Relaxed structures: Au3Ru on amorphous SiO2

The learned potential PET-MAD made the oxide and the electrode by melting and quenching. DFT then relaxed the atoms toward forces of 0.1 eV/Å.

A periodic stack of oxide and electrode (Au56O68Ru19Si34), relaxed in r2SCAN:
177
Lattice="10.5 0 0 0 10.5 0 0 0 25.3335" pbc="T T T"
Si 7.162 9.954 0.029
Si 7.044 4.746 0.333
O 9.394 2.499 0.492
Si 4.291 5.878 0.453
O 3.428 4.529 0.785
Si 4.494 0.15 0.95
O 5.803 5.576 0.885
O 5.838 9.707 0.935
O 1.069 5.442 1.03
Si 0.801 7.037 0.951
O 9.683 7.216 0.988
O 8.434 9.876 1.01
O 1.355 2.76 1.248
O 3.853 7.161 1.31
O 3.221 9.734 1.316
O 8.219 4.925 1.44
Si 2.015 4.239 1.517
Si 10.37 2.27 1.759
Si 8.851 6.286 2.021
O 4.603 1.326 2.064
O 1.552 7.876 2.143
Si 3.115 8.339 2.109
O 10.242 0.721 2.32
Si 8.753 0.015 2.455
O 7.787 1.289 2.668
O 7.665 7.135 2.71
O 9.892 3.282 2.924
O 2.149 4.265 3.132
O 10.005 6.006 3.112
O 6.073 3.139 3.421
Si 4.899 1.95 3.538
O 3.868 8.66 3.54
O 8.412 9.451 3.658
O 3.915 6.18 3.926
Si 7.192 2.038 3.97
Si 7.776 7.989 4.079
O 3.506 2.312 4.268
O 5.944 1.049 4.48
Si 9.881 3.266 4.539
Si 2.31 3.38 4.479
Si 4.609 7.576 4.51
Si 10.136 6.222 4.695
O 6.208 7.898 4.651
O 8.467 2.485 4.891
O 0.886 2.674 4.886
O 1.204 6.622 5.005
O 8.923 7.286 5.049
Si 2.764 6.111 5.142
O 9.8 4.725 5.253
O 2.702 4.541 5.563
O 3.7 7.291 5.939
Au 8.836 9.693 7.586
Au 6.263 0.572 7.731
Au 6.214 3.206 7.742
Au 6.433 5.849 7.677
Au 0.945 1.783 7.83
Au 3.701 1.825 7.902
Au 8.719 1.839 7.901
Au 1.085 9.616 7.877
Au 0.982 4.428 8.014
Au 8.774 4.5 8.13
Au 6.45 8.472 8.122
Au 3.747 4.479 8.162
Au 3.819 9.686 8.195
Ru 4.072 7.073 8.322
Au 1.335 7.019 8.403
Au 9.059 7.146 8.401
Au 9.894 0.044 9.984
Ru 5.384 5.668 10.221
Au 2.029 1.243 10.314
Au 5.007 0.654 10.4
Au 9.35 2.911 10.441
Ru 7.685 5.789 10.528
Ru 4.801 8.12 10.466
Au 2.094 8.913 10.534
Au 6.69 3.101 10.582
Ru 2.997 6.273 10.6
Au 3.993 3.274 10.665
Au 1.34 3.996 10.674
Au 7.754 8.543 10.79
Au 0.008 6.43 10.929
Au 7.691 0.723 11.654
Au 10.286 8.855 12.171
Au 0.034 1.204 12.394
Ru 5.998 7.024 12.398
Au 2.959 0.145 12.602
Au 5.581 9.691 12.597
Ru 4.231 5.252 12.687
Ru 3.413 7.672 12.673
Au 9.893 4.185 12.79
Ru 7.028 4.633 12.785
Ru 8.484 6.69 12.871
Au 2.385 2.941 12.978
Ru 1.785 5.718 12.992
Au 5.325 2.365 13.103
Au 8.049 2.472 14.209
Ru 7.191 8.195 14.297
Au 8.886 10.326 14.296
Au 1.148 9.954 14.589
Ru 4.611 6.724 14.665
Au 9.957 7.746 14.814
Au 6.237 0.399 14.927
Au 0.412 2.326 14.869
Ru 5.775 4.573 14.859
Ru 8.428 5.133 14.896
Ru 2.112 7.135 14.904
Au 3.887 9.341 14.942
Ru 3.074 4.75 14.955
Au 3.454 1.663 15.091
Ru 0.386 5.215 15.116
Ru 6.865 6.655 15.957
Au 9.845 0.75 17.011
Au 8.065 9.029 16.976
Au 1.869 3.26 17.128
Au 9.613 3.496 17.128
Au 2.01 0.48 17.233
Au 7.261 1.538 17.209
Au 4.642 3.093 17.16
Au 4.441 5.806 17.31
Au 4.745 0.366 17.373
Au 7.058 4.286 17.389
Au 9.261 6.247 17.387
Au 0.256 8.614 17.413
Au 1.584 5.959 17.478
Au 2.91 8.39 17.507
Au 5.555 8.311 17.678
O 7.997 9.788 19.671
O 9.838 1.191 19.959
O 2.229 1.492 20.071
O 7.14 6.911 20.067
O 4.851 2.191 20.308
O 7.406 1.952 20.399
Si 8.391 0.674 20.514
Si 7.509 8.437 20.501
O 1.849 5.336 20.562
Si 0.717 1.54 20.722
O 6.284 4.4 20.759
Si 6.177 2.794 21.037
Si 3.502 1.773 21.082
O 0.551 3.057 21.341
Si 6.948 5.792 21.291
O 6.457 9.133 21.585
Si 1.78 4.074 21.665
O 8.657 8.248 21.694
O 0.824 0.351 21.791
Si 2.099 6.396 21.818
O 3.6 6.952 21.762
O 3.06 3.114 21.897
O 8.391 5.333 21.901
O 8.391 0.274 22.118
O 3.833 0.548 22.089
O 1.147 7.649 22.172
O 6.043 6.572 22.403
O 5.996 2.527 22.648
Si 7.788 9.322 22.59
O 1.821 5.163 22.899
Si 4.652 7.21 22.964
Si 0.748 0.143 23.366
O 8.389 2.559 23.411
Si 8.969 5.412 23.418
O 4.477 8.784 23.424
Si 3.735 10.238 23.49
Si 0.344 7.866 23.572
O 9.663 6.817 23.653
O 10.26 9.391 23.689
O 10.053 4.274 23.895
O 2.171 10.097 23.861
O 0.351 1.59 23.966
Si 6.903 2.307 23.972
O 7.453 8.949 24.117
O 4.242 6.287 24.23
Si 9.739 2.726 24.26
O 7.647 5.395 24.331
O 6.937 0.844 24.604
O 4.299 0.636 24.741
O 1.311 7.598 24.854
O 6.546 3.27 25.229

A periodic stack of oxide and electrode (Au56O68Ru19Si34), relaxed in r2SCAN:
177
Lattice="10.5 0 0 0 10.5 0 0 0 27.1237" pbc="T T T"
O 6.631 6.941 0.046
O 5.032 4.813 0.317
Si 3.302 7.943 0.445
Si 4.931 3.256 0.741
O 9.122 3.441 0.796
O 6.458 2.732 0.85
Si 0.017 4.285 0.916
Si 5.634 6.141 1.025
O 1.343 3.388 1.179
O 7.062 9.353 1.154
O 4.4 7.141 1.32
O 2.609 9.034 1.399
Si 7.904 2.699 1.59
O 8.318 1.152 1.731
O 2.187 1.081 1.948
O 3.949 3.131 2.033
Si 2.386 2.664 2.183
O 10.316 5.287 2.166
O 6.497 5.699 2.322
Si 7.857 10.205 2.273
Si 2.399 10.107 2.571
O 9.166 9.36 2.652
O 7.636 3.401 3.035
O 1.145 9.63 3.449
Si 7.16 4.866 3.548
O 3.654 10.222 3.592
O 6.906 10.435 3.555
O 2.035 3.076 3.7
Si 10.079 5.79 3.681
O 10.423 7.346 3.739
Si 10.244 8.924 3.762
O 8.515 5.575 4.101
O 4.648 7.04 4.231
O 5.984 4.74 4.678
O 0.647 5.087 4.674
O 10.372 1.401 4.763
Si 1.884 4.092 4.944
Si 4.708 5.643 5.125
Si 6.611 10.384 5.141
O 3.312 4.835 5.199
O 9.726 9.369 5.234
Si 3.737 10.462 5.196
O 5.204 0.653 5.456
O 6.364 8.809 5.538
Si 4.982 7.949 5.58
O 2.456 0.783 5.718
Si 9.508 0.384 5.765
O 7.896 0.56 5.908
Si 1.056 1.578 5.939
O 3.784 8.991 5.904
O 1.456 3.125 6.187
O 5.028 6.562 6.489
O 0.037 0.796 7.009
Au 3.957 2.018 8.699
Au 0.113 5.843 8.987
Au 2.511 7.243 9.044
Au 8.127 7.246 9.008
Au 2.577 9.989 8.963
Au 6.722 2.018 9.059
Au 5.303 4.453 9.119
Au 8.168 4.456 9.081
Au 5.336 7.314 9.104
Au 8.14 9.975 9.128
Au 2.488 4.451 9.161
Au 5.352 10.093 9.18
Au 0.102 8.654 9.271
Au 9.397 1.891 9.643
Au 1.624 1.915 10.023
Au 6.731 5.892 11.119
Au 10.34 4.122 11.17
Au 3.974 8.692 11.223
Au 4.902 2.051 11.284
Au 3.732 5.922 11.263
Ru 6.89 8.655 11.353
Au 9.526 6.783 11.492
Au 1.514 9.894 11.549
Ru 7.323 0.59 11.588
Au 7.638 3.267 11.666
Ru 9.318 9.586 11.665
Au 2.387 3.733 12.235
Au 0.059 1.558 12.425
Au 1.508 7.296 12.58
Au 5.314 4.305 12.992
Ru 5.464 10.052 12.956
Au 3.11 1.178 13.149
Au 5.514 7.184 13.356
Ru 8.349 8.264 13.504
Au 7.979 5.45 13.556
Ru 6.285 1.791 13.694
Ru 0.305 5.025 13.748
Ru 8.423 0.292 13.845
Ru 3.2 9.014 13.887
Ru 0.175 9.384 13.989
Au 3.161 5.782 14.138
Au 8.96 2.95 14.188
Ru 10.06 6.941 14.712
Au 1.473 2.875 14.769
Ru 6.493 9.184 15.035
Au 4.197 3.065 15.198
Ru 4.635 0.305 15.367
Ru 2.021 0.139 15.507
Ru 10.222 0.938 15.454
Au 6.782 3.779 15.771
Ru 4.415 8.22 15.78
Ru 8.863 9.266 15.832
Ru 7.122 0.969 15.886
Au 7.204 6.716 15.882
Au 1.636 7.978 15.998
Au 9.388 4.735 16.395
Au 1.557 5.182 16.366
Au 4.704 5.553 16.428
Ru 5.755 9.845 17.438
Au 1.386 2.201 17.518
Au 9.859 7.312 17.504
Au 4.053 1.802 17.612
Au 9.216 2.264 17.645
Au 0.345 10.032 17.761
Au 3.057 9.717 17.901
Au 2.978 6.977 18.183
Au 6.702 1.993 18.405
Au 7.416 4.679 18.378
Au 8.221 10.091 18.363
Au 2.986 4.249 18.479
Au 7.287 7.48 18.518
Au 5.186 5.759 19.454
Au 4.921 8.383 19.633
Au 4.871 0.477 19.934
O 10.395 7.14 19.963
Au 4.897 3.18 20.063
O 0.7 1.736 20.611
O 0.204 4.505 20.765
O 1.461 9.512 20.956
Si 0.413 8.246 21.114
Si 10.217 5.987 21.179
Si 0.075 3.02 21.427
Si 1.335 0.554 21.569
O 9.529 8.903 21.645
O 9.019 2.704 21.652
O 8.732 5.888 21.835
O 0.701 6.95 22.131
O 2.657 1.301 22.193
O 6.457 2.542 22.311
O 8.105 0.335 22.505
O 3.56 6.653 22.461
Si 7.961 1.922 22.569
O 6.386 7.05 22.58
O 0.271 0.372 22.796
O 0.879 3.102 22.849
Si 9.422 9.972 22.843
O 3.3 4.017 22.86
Si 7.678 6.166 23.042
Si 2.418 2.659 23.117
Si 4.919 7.152 23.269
O 7.026 4.82 23.626
Si 3.292 5.469 23.61
Si 6.603 3.3 23.791
O 4.736 8.651 23.824
O 7.969 2.444 24.139
O 8.443 6.869 24.271
O 9.365 9.312 24.29
O 4.659 5.967 24.413
O 2.787 2.213 24.622
O 5.33 3.027 24.705
O 2.062 5.499 24.663
O 4.705 0.453 25.023
Si 9.364 7.913 25.084
Si 4.955 9.384 25.245
Si 4.244 1.964 25.275
O 0.351 7.347 25.256
O 6.475 9.153 25.734
Si 1.258 6.186 25.905
O 3.954 8.761 26.339
O 8.774 8.226 26.555
O 0.312 5.107 26.67
O 4.139 2.308 26.83
O 2.25 6.865 26.984
Si 7.229 8.426 26.966

A periodic stack of oxide and electrode (Au56O68Ru19Si34), relaxed in r2SCAN:
177
Lattice="10.5 0 0 0 10.5 0 0 0 28.1452" pbc="T T T"
O 4.936 1.994 0.001
O 7.926 8.926 0.649
Si 9.291 8.055 0.803
O 2.898 0.74 1.047
Si 6.442 9.443 0.982
O 10.287 9.137 1.428
Si 5.518 1.866 1.5
O 6.315 0.464 1.624
O 9.49 6.717 1.726
O 6.139 3.314 2.013
O 5.954 8.285 1.972
O 0.706 0.853 2.186
O 1.659 6.555 2.246
O 3.846 4.915 2.303
Si 2.289 1.184 2.515
O 4.222 2.149 2.569
Si 10.248 10.178 2.638
Si 0.132 6.162 2.753
Si 4.768 3.711 2.878
O 0.094 4.549 2.93
Si 3.028 6.146 3.033
O 8.781 0.266 3.104
O 1.875 2.631 3.222
O 4.073 7.337 3.339
Si 5.59 7.889 3.463
O 2.844 0.076 3.591
Si 0.529 3.298 3.875
O 0.331 9.443 3.953
O 9.651 2.478 4.151
O 6.592 6.813 4.192
O 10.289 6.786 4.201
O 5.772 9.24 4.346
Si 8.684 1.204 4.45
O 5 4.004 4.424
O 2.503 5.709 4.475
O 7.135 1.606 4.826
Si 3.129 0.069 5.188
O 4.257 1.265 5.313
O 1.075 3.715 5.361
Si 0.22 9.856 5.509
O 9.43 0.362 5.657
Si 5.809 1.487 5.831
Si 1.97 4.99 5.801
Si 6.935 6.657 5.798
Si 10.138 6.921 5.797
O 1.634 0.11 5.89
Si 4.972 4.245 6.032
Si 5.497 9.247 5.96
O 3.857 9.3 5.951
O 8.544 6.55 6.097
O 6.061 5.402 6.338
O 10.427 8.456 6.281
O 3.417 4.562 6.504
O 0.842 6.001 6.472
O 6.267 7.956 6.547
O 6.104 0.097 6.635
O 5.635 2.882 6.644
Au 9.704 2.503 7.916
Au 1.595 1.492 8.79
Au 2.317 9.183 9.144
Au 8.118 4.456 9.181
Au 7.859 1.046 9.303
Au 0.539 4.554 9.261
Au 3.192 3.686 9.396
Au 2.842 6.436 9.424
Au 7.853 7.353 9.405
Au 4.135 0.717 9.481
Au 5.527 5.658 9.545
Au 0.181 7.286 9.521
Au 5.036 8.454 9.529
Au 5.817 2.876 9.638
Au 10.236 10.067 9.604
Ru 10.086 2.264 10.59
Au 6.196 0.075 11.186
Au 2.177 1.512 11.512
Au 9.06 5.578 11.464
Au 3.085 8.181 11.624
Ru 9.106 8.411 11.58
Au 6.308 7.408 11.731
Au 7.66 3.003 11.755
Au 4.465 4.217 11.777
Ru 8.911 0.51 11.886
Au 1.016 4.389 12.033
Ru 0.705 9.567 12.216
Ru 0.423 7.155 12.79
Au 4.143 0.136 12.984
Ru 10.399 2.063 13.102
Au 6.52 5.132 13.302
Au 3.029 5.995 13.339
Ru 7.445 9.397 13.279
Au 5.578 2.434 13.63
Ru 8.415 7.125 13.625
Au 2.818 3.119 13.797
Au 9.065 4.245 13.981
Au 4.79 8.073 13.953
Ru 1.636 0.652 14.087
Ru 8.117 1.62 14.136
Ru 2.102 8.685 14.118
Ru 9.714 10.194 14.21
Au 0.923 5.214 14.928
Ru 10.425 7.817 15.091
Ru 6.089 0.018 15.154
Ru 7.176 8.329 15.489
Au 5.692 6.046 15.779
Au 3.508 0.027 15.869
Ru 9.743 1.161 16.119
Au 7.172 3.807 16.055
Au 3.35 4.658 16.16
Ru 0.969 9.81 16.189
Au 1.773 2.267 16.32
Au 4.816 2.365 16.384
Au 2.285 7.211 16.437
Au 8.663 6.241 16.454
Ru 8.869 9.359 16.626
Ru 7.345 1.164 16.65
Au 9.948 3.796 16.693
Au 4.853 8.429 16.806
Au 0.042 7.961 18.275
Au 7.253 7.734 18.484
Au 2.691 9.113 18.543
Au 0.51 0.549 18.649
Au 3.297 1.337 18.859
Au 4.021 4.021 18.929
Au 6.835 4.918 18.852
Au 1.916 5.967 18.936
Au 4.611 6.688 18.884
Au 8.126 0.06 18.962
Au 6.129 2.198 18.984
Au 8.875 2.726 19.03
Au 1.207 3.291 18.958
Au 9.659 5.437 19.017
Au 5.4 9.994 19.002
O 9.175 9.201 20.785
O 1.621 8.483 21.389
O 7.196 7.625 21.63
Si 0.155 9.134 21.616
O 0.457 0.22 21.724
O 4.435 8.221 21.864
O 2.815 6.241 22.024
Si 8.34 8.675 22.12
Si 2.861 7.846 22.226
O 5.38 5.758 22.27
Si 5.754 7.344 22.354
O 1.083 2.587 22.619
O 9.824 8.336 22.823
O 3.38 3.89 22.874
Si 3.916 5.403 22.887
Si 0.597 1.111 23.041
O 7.577 9.639 23.197
Si 1.936 3.593 23.556
O 2.618 8.147 23.809
O 1.091 4.944 23.912
O 6.008 7.724 23.914
O 9.775 1.04 24.038
O 1.525 0.337 24.174
O 3.938 5.982 24.419
Si 6.862 8.964 24.511
O 2.217 2.867 24.964
Si 3.141 7.249 25.071
Si 0.241 0.365 25.219
O 9.975 6.609 25.194
O 5.831 9.933 25.296
Si 0.732 5.594 25.373
O 7.995 8.368 25.498
O 10.369 9.391 25.732
O 1.929 6.564 25.9
Si 9.516 8.004 25.913
O 3.968 8.204 26.072
Si 1.358 2.852 26.333
O 0.422 1.502 26.375
O 0.57 4.293 26.384
Si 4.713 9.593 26.44
O 3.63 0.293 26.654
O 2.462 2.646 27.489
O 9.658 7.604 27.463
Si 3.445 1.405 27.83
O 5.515 9.405 27.823
